Relaxed surfaces of Pd21Ge8 (I41/a)

Miller indices refer to the conventional cell with roughly a = 13.1 Å, c = 10.0 Å. A slab's termination, or an adsorbate's site, needn't be the most stable one. Unless it was free, the lattice is the bulk crystal's, which may come from another functional.

A (101) slab (32 Ge and 84 Pd atoms), relaxed in r2SCAN+rVV10:
116
Lattice="10.5205 0 0 2.3951 10.2442 0 0 0 30.0243" pbc="T T F"
Pd 7.27 2.957 7.373
Pd 7.15 6.05 7.546
Ge 8.548 0.619 7.695
Pd 10.127 2.451 7.653
Pd 1.044 0.091 7.991
Ge 4.765 5.477 8.072
Pd 5.149 7.963 8.059
Pd 10.102 8.528 8.072
Ge 7.576 8.512 8.224
Pd 6.108 0.604 8.26
Pd 4.524 2.964 8.344
Ge 8.834 4.424 8.58
Pd 10.804 5.818 8.588
Ge 2.018 2.341 8.682
Pd 2.47 7.492 8.793
Pd 3.538 0.445 9.226
Pd 2.646 4.74 9.364
Pd 6.539 4.402 9.649
Pd 8.159 2.084 9.819
Pd 8.536 6.695 9.78
Pd 11.963 9.932 9.752
Pd 10.734 3.416 10.048
Ge 4.023 8.986 10.018
Ge 5.692 2.027 10.319
Ge 10.873 7.743 10.3
Pd 4.627 6.321 10.442
Pd 6.478 8.341 10.535
Pd 9.144 9.518 10.626
Pd 1.208 1.05 10.921
Pd 3.382 2.744 11.116
Pd 11.297 5.625 11.456
Pd 8.662 4.385 11.635
Ge 6.873 6.169 11.659
Pd 2.52 7.685 11.669
Ge 9.599 1.896 11.849
Pd 4.587 0.407 11.903
Ge 3.126 5.045 11.98
Pd 5.682 4.022 12.192
Pd 7.125 1.703 12.406
Pd 9.289 7.233 12.363
Pd 4.579 9.272 12.426
Pd 11.321 9.742 12.389
Pd 1.122 3.325 12.889
Ge 2.705 1.398 13.2
Ge 8.93 9.589 13.226
Pd 6.899 8.148 13.289
Pd 4.71 6.461 13.374
Pd 0.319 0.75 13.848
Ge 10.066 5.371 13.793
Pd 7.459 5.409 14.033
Ge 2.761 8.448 13.997
Pd 9.071 3.025 14.088
Pd 3.758 3.759 14.086
Pd 1.978 5.954 14.117
Pd 4.896 1.214 14.447
Ge 6.533 3.113 14.466
Pd 10.81 8.091 14.506
Pd 7.822 0.635 14.937
Pd 5.094 9.609 15.087
Pd 2.106 2.153 15.518
Ge 6.382 7.131 15.558
Pd 8.02 9.03 15.577
Pd 10.938 4.29 15.907
Pd 9.158 6.485 15.938
Pd 3.845 7.22 15.936
Ge 10.155 1.796 16.027
Pd 5.457 4.835 15.991
Ge 2.85 4.873 16.231
Pd 12.596 9.494 16.176
Pd 6.016 2.097 16.735
Pd 8.206 3.784 16.65
Ge 3.985 0.655 16.798
Ge 10.211 8.847 16.825
Pd 11.793 6.919 17.135
Pd 1.595 0.502 17.635
Pd 8.337 0.972 17.598
Pd 5.791 8.542 17.618
Pd 3.626 3.011 17.661
Pd 7.234 6.223 17.833
Ge 9.789 5.199 18.044
Pd 8.329 9.837 18.121
Ge 3.317 8.348 18.175
Pd 10.396 2.559 18.355
Ge 6.043 4.075 18.365
Pd 4.254 5.86 18.389
Pd 1.618 4.619 18.568
Pd 9.533 7.5 18.909
Pd 11.708 9.194 19.103
Pd 3.772 0.727 19.398
Pd 6.438 1.904 19.49
Pd 8.288 3.923 19.583
Ge 2.043 2.502 19.724
Ge 7.224 8.217 19.705
Ge 8.893 1.258 20.006
Pd 2.182 6.828 19.976
Pd 4.38 3.55 20.244
Pd 4.756 8.16 20.205
Pd 0.952 0.312 20.272
Pd 6.376 5.842 20.375
Pd 10.269 5.504 20.66
Pd 9.378 9.799 20.798
Pd 10.446 2.752 21.231
Ge 10.898 7.904 21.342
Pd 2.111 4.426 21.436
Ge 4.081 5.82 21.444
Pd 8.392 7.28 21.68
Ge 5.34 1.732 21.8
Pd 6.807 9.641 21.765
Pd 2.813 1.716 21.953
Pd 7.767 2.281 21.965
Ge 8.151 4.767 21.952
Pd 11.871 10.153 22.033
Ge 4.367 9.626 22.33
Pd 2.788 7.793 22.372
Pd 5.765 4.194 22.478
Pd 5.645 7.288 22.651

A (101) slab (32 Ge and 84 Pd atoms), relaxed in r2SCAN+rVV10:
116
Lattice="10.5205 0 0 2.3951 10.2442 0 0 0 29.93" pbc="T T F"
Pd 8.264 6.664 7.492
Pd 5.594 9.208 7.594
Ge 11.988 9.991 7.645
Pd 9.3 4.127 7.761
Pd 3.054 8.089 7.828
Pd 4.686 1.159 7.957
Ge 3.747 5.691 8.016
Ge 8.023 9.017 8.038
Pd 3.071 3.345 8.215
Pd 10.554 8.104 8.158
Pd 1.271 0.78 8.299
Pd 6.856 2.81 8.296
Pd 11.795 5.646 8.388
Pd 9.273 1.692 9.031
Ge 0.751 3.199 8.968
Pd 5.76 6.964 8.999
Ge 7.384 5.052 9.076
Pd 7.091 0.139 9.471
Ge 4.357 9.176 9.802
Pd 4.993 4.442 9.851
Ge 5.277 1.97 10.108
Pd 8.595 7.591 10.086
Pd 12.263 9.245 10.076
Pd 6.786 9.688 10.23
Pd 9.619 4.98 10.291
Pd 3.217 6.795 10.258
Pd 2.807 1.661 10.393
Ge 11.181 6.972 10.378
Pd 2.036 4.328 10.83
Pd 7.518 3.06 10.972
Pd 10.411 2.544 11.383
Pd 6.935 5.887 11.402
Ge 8.746 0.723 11.501
Pd 1.094 0.06 11.897
Pd 5.212 8.012 11.909
Ge 4.47 5.537 12.024
Pd 10.229 8.653 12.009
Pd 6.211 0.74 12.082
Pd 4.481 3.01 12.26
Ge 7.662 8.602 12.27
Pd 10.807 5.886 12.594
Ge 2.056 2.384 12.699
Ge 8.791 4.419 12.657
Pd 2.445 7.612 12.749
Pd 3.627 0.459 13.16
Pd 2.599 4.755 13.509
Pd 8.138 2.136 13.623
Pd 6.442 4.375 13.603
Pd 8.453 6.713 13.664
Pd 11.983 10.075 13.73
Pd 10.691 3.396 13.97
Ge 4.074 8.996 13.988
Ge 5.708 1.977 14.27
Pd 4.644 6.365 14.34
Ge 10.874 7.861 14.318
Pd 6.471 8.371 14.535
Pd 9.086 9.604 14.456
Pd 1.312 1.071 14.828
Pd 3.479 2.729 15.102
Pd 11.235 5.672 15.395
Pd 8.619 4.439 15.474
Ge 6.832 6.183 15.612
Pd 2.541 7.679 15.59
Ge 9.602 1.822 15.66
Ge 3.111 5.047 15.942
Pd 4.619 0.404 15.96
Pd 5.722 3.968 16.2
Pd 7.173 1.663 16.307
Pd 9.252 7.331 16.266
Pd 11.263 9.668 16.327
Pd 4.586 9.288 16.421
Pd 1.164 3.341 16.77
Ge 2.734 1.415 17.231
Pd 4.741 6.432 17.181
Pd 6.899 8.158 17.336
Ge 8.915 9.625 17.273
Pd 0.309 0.79 17.67
Ge 10.044 5.442 17.66
Pd 9.1 3.059 17.848
Pd 7.477 5.39 17.921
Ge 2.715 8.507 17.906
Pd 3.696 3.74 18.033
Pd 1.973 6.032 18.022
Ge 6.564 3.076 18.429
Pd 4.9 1.255 18.547
Pd 10.771 8.157 18.528
Pd 7.793 0.739 18.958
Pd 5.15 9.716 19.1
Pd 1.983 2.138 19.537
Ge 6.525 7.072 19.552
Pd 8.087 9.063 19.639
Pd 10.92 4.356 19.7
Pd 3.968 7.249 19.672
Ge 10.034 1.83 19.822
Pd 9.111 6.452 19.844
Pd 5.443 4.799 19.854
Ge 2.828 4.867 20.128
Pd 12.713 9.602 20.079
Pd 8.22 3.66 20.459
Pd 6.037 2.107 20.9
Pd 11.946 7.08 20.931
Ge 10.322 8.992 20.854
Ge 4.039 0.6 20.962
Pd 5.911 8.397 21.542
Pd 8.455 0.989 21.634
Pd 3.519 3.019 21.631
Pd 1.72 0.455 21.715
Pd 7.152 5.939 21.772
Ge 9.683 5.027 21.892
Ge 3.438 8.352 21.914
Pd 10.624 2.641 21.973
Pd 4.131 5.955 22.102
Pd 8.406 9.917 22.169
Ge 5.718 4.052 22.285
Pd 1.591 4.836 22.336
Pd 9.441 7.379 22.438

A (100) slab (32 Ge and 84 Pd atoms), relaxed in r2SCAN+rVV10 with the first 42 atoms held:
116
Lattice="10.0394 0 0 0 13.0754 0 0 0 26.3191" pbc="T T F"
Ge 5.755 4.533 11.415
Pd 1.407 6.169 11.421
Ge 4.284 11.071 11.415
Pd 8.633 12.707 11.421
Pd 1.145 3.448 11.639
Pd 8.894 9.985 11.639
Pd 1.103 0.607 11.66
Pd 8.936 7.145 11.66
Pd 8.263 4.45 11.994
Pd 1.777 10.988 11.994
Pd 6.796 2.088 12.063
Pd 3.243 8.625 12.063
Pd 3.874 3.09 12.418
Pd 3.916 5.931 12.397
Pd 6.165 9.628 12.418
Pd 6.123 12.468 12.397
Pd 3.613 0.369 12.635
Ge 9.304 2.004 12.641
Pd 6.426 6.907 12.635
Ge 0.735 8.542 12.641
Ge 2.224 4.531 13.678
Ge 7.815 11.068 13.678
Pd 5.98 4.354 13.897
Pd 4.059 10.892 13.897
Ge 5.305 1.649 14.035
Ge 8.265 5.925 14.033
Ge 4.734 8.187 14.035
Ge 1.774 12.462 14.033
Pd 9.826 3.973 14.137
Pd 0.733 6.503 14.116
Pd 0.214 10.51 14.137
Pd 9.306 13.041 14.116
Pd 1.549 1.869 14.212
Pd 8.49 8.406 14.212
Pd 7.743 2.109 14.594
Pd 2.296 8.646 14.594
Pd 3.655 6.148 15.119
Pd 6.384 12.686 15.119
Pd 3.765 3.269 15.297
Pd 6.275 9.807 15.297
Pd 3.655 0.389 15.476
Pd 6.384 6.927 15.476
Ge 3.016 4.356 7.387
Ge 7.023 10.894 7.387
Pd 5.434 3.953 7.476
Ge 6.793 5.966 7.524
Pd 4.606 10.491 7.476
Ge 3.246 12.504 7.524
Pd 9.104 4.33 7.551
Pd 0.935 10.868 7.551
Ge 9.66 1.8 7.688
Pd 4.271 6.442 7.687
Ge 0.379 8.338 7.688
Pd 5.768 12.98 7.687
Pd 3.59 1.871 7.855
Pd 7.285 2.082 7.933
Pd 6.45 8.409 7.855
Pd 2.754 8.62 7.933
Pd 1.384 6.099 8.43
Pd 8.655 12.637 8.43
Pd 1.331 0.403 8.847
Pd 1.295 3.249 8.798
Pd 8.708 6.94 8.847
Pd 8.744 9.786 8.798
Pd 7.28 4.432 9.485
Pd 2.759 10.969 9.485
Pd 5.29 2.586 9.877
Pd 3.472 4.669 9.913
Pd 4.749 9.124 9.877
Pd 6.567 11.207 9.913
Pd 4.318 0.051 9.989
Ge 6.843 0.637 9.95
Ge 9.767 4.929 9.983
Pd 5.721 6.589 9.989
Ge 3.196 7.175 9.95
Ge 0.272 11.467 9.983
Pd 8.996 2.211 10.166
Pd 1.044 8.749 10.166
Ge 2.808 1.978 10.4
Ge 7.231 8.515 10.4
Pd 7.708 4.433 16.082
Pd 2.331 10.97 16.082
Pd 1.562 4.593 16.279
Pd 8.477 11.13 16.279
Pd 0.756 0.018 16.39
Pd 9.283 6.556 16.39
Pd 9.743 2.57 16.476
Pd 0.296 9.108 16.476
Ge 8.321 0.557 16.572
Pd 5.951 2.233 16.611
Ge 5.273 4.937 16.638
Ge 1.718 7.095 16.572
Pd 4.089 8.77 16.611
Ge 4.767 11.474 16.638
Ge 2.199 1.984 16.964
Ge 7.84 8.521 16.964
Pd 3.557 6.246 17.967
Pd 6.482 12.784 17.967
Pd 3.834 3.484 18.15
Pd 6.206 10.021 18.15
Pd 3.983 0.634 18.159
Ge 9.074 4.414 18.222
Pd 6.057 7.172 18.159
Ge 0.965 10.952 18.222
Pd 8.166 2.012 18.646
Pd 1.874 8.55 18.646
Pd 6.599 4.425 18.651
Pd 0.995 5.833 18.692
Pd 3.44 10.963 18.651
Pd 9.044 12.371 18.692
Pd 1.032 3.036 18.83
Pd 9.008 9.574 18.83
Pd 1.514 0.257 18.936
Pd 8.525 6.795 18.936
Ge 5.738 2.049 19.053
Ge 4.301 8.587 19.053

A (110) slab (32 Ge and 84 Pd atoms), relaxed in r2SCAN+rVV10 with the first 61 atoms held:
116
Lattice="10.0394 0 0 5.0197 9.2457 0 0 0 32.6376" pbc="T T F"
Pd 7.743 7.257 11.629
Pd 5.753 0.811 11.763
Pd 8.263 3.763 11.812
Pd 11.589 7.157 12.069
Ge 5.755 3.295 12.162
Pd 13.695 9.097 12.221
Ge 5.305 7.187 12.349
Pd 3.874 5.025 12.474
Pd 11.185 4.221 12.772
Ge 9.754 2.058 12.897
Pd 1.364 0.149 13.024
Ge 9.304 5.951 13.083
Pd 3.47 2.089 13.176
Pd 6.796 5.483 13.434
Pd 9.306 8.435 13.482
Pd 7.316 1.989 13.616
Ge 11.814 8.785 13.95
Pd 13.652 7.103 14.244
Pd 5.234 3.629 14.611
Pd 9.079 4.069 14.711
Ge 2.795 4.349 14.681
Pd 11.143 6.244 14.766
Pd 1.255 2.311 14.934
Pd 6.123 7.624 15.102
Ge 2.795 0.274 15.187
Pd 9.079 0.554 15.157
Pd 5.234 0.994 15.257
Pd 8.633 6.766 15.624
Ge 6.794 5.084 15.918
Pd 7.316 2.634 16.252
Pd 4.287 5.434 16.386
Pd 11.816 8.386 16.434
Pd 3.47 2.534 16.692
Pd 11.404 4.474 16.844
Ge 14.324 7.918 16.785
Ge 9.754 2.564 16.971
Pd 1.145 0.402 17.096
Pd 8.894 8.844 17.394
Ge 10.325 6.681 17.519
Pd 8.675 4.772 17.647
Ge 5.755 1.328 17.706
Pd 6.569 6.712 17.799
Pd 8.263 0.86 18.056
Pd 5.753 3.812 18.105
Pd 12.763 6.611 18.239
Ge 3.245 4.162 18.573
Pd 1.407 2.48 18.867
Pd 4.806 8.252 19.234
Pd 11 8.692 19.334
Ge 7.244 8.972 19.304
Pd 3.916 1.621 19.388
Pd 8.784 6.934 19.557
Pd 8.936 3.001 19.725
Ge 7.244 4.897 19.81
Pd 11 5.177 19.779
Pd 4.806 5.616 19.88
Pd 6.426 2.143 20.247
Ge 8.265 0.461 20.541
Pd 12.763 7.257 20.875
Pd 0.733 0.811 21.009
Pd 3.243 3.763 21.057
Pd 6.639 8.419 7.287
Pd 9.547 5.561 7.442
Pd 8.43 2.317 7.612
Ge 9.177 8.032 7.607
Pd 6.373 4.504 7.761
Pd 5.96 0.492 7.974
Ge 4.763 2.697 8.024
Pd 13.828 8.732 8.141
Ge 10.618 1.227 8.179
Ge 5.207 6.653 8.245
Pd 3.561 4.83 8.423
Pd 3.08 1.035 8.699
Pd 11.626 6.878 8.657
Pd 10.933 3.596 8.785
Pd 7.667 6.631 9.012
Ge 8.411 4.172 9.189
Pd 6.551 2.522 9.756
Pd 9.71 8.271 10.032
Ge 12.243 8.98 10.035
Pd 5.987 8.757 10.085
Pd 9.013 1.565 10.177
Pd 3.8 6.937 10.348
Pd 3.933 3 10.474
Ge 12.254 4.891 10.526
Pd 5.995 5.219 10.611
Pd 9.86 5.58 10.569
Pd 1.428 2.161 11.043
Ge 3.206 0.497 11.252
Pd 6.562 7.22 21.294
Ge 10.747 3.286 21.457
Pd 8.607 9.135 21.469
Ge 10.3 7.214 21.588
Pd 8.869 4.99 21.702
Pd 6.128 4.246 22.021
Pd 6.39 0.158 22.243
Ge 4.716 2.084 22.233
Ge 4.218 5.956 22.345
Pd 8.575 2.111 22.388
Pd 11.695 5.4 22.593
Pd 14.393 8.475 22.696
Pd 2.185 2.017 22.966
Pd 8.58 7.04 23.425
Ge 6.82 8.802 23.496
Pd 3.984 4.047 23.896
Ge 7.727 4.558 23.952
Pd 6.036 6.351 23.969
Pd 4.214 0.516 24.137
Pd 6.473 2.34 24.104
Pd 10.038 3.793 24.054
Pd 11.032 7.547 24.248
Ge 7.738 0.114 24.404
Pd 10.096 1.051 24.543
Pd 13.577 6.863 24.719
Ge 11.867 5.201 25.068
Pd 2.084 2.86 25.511
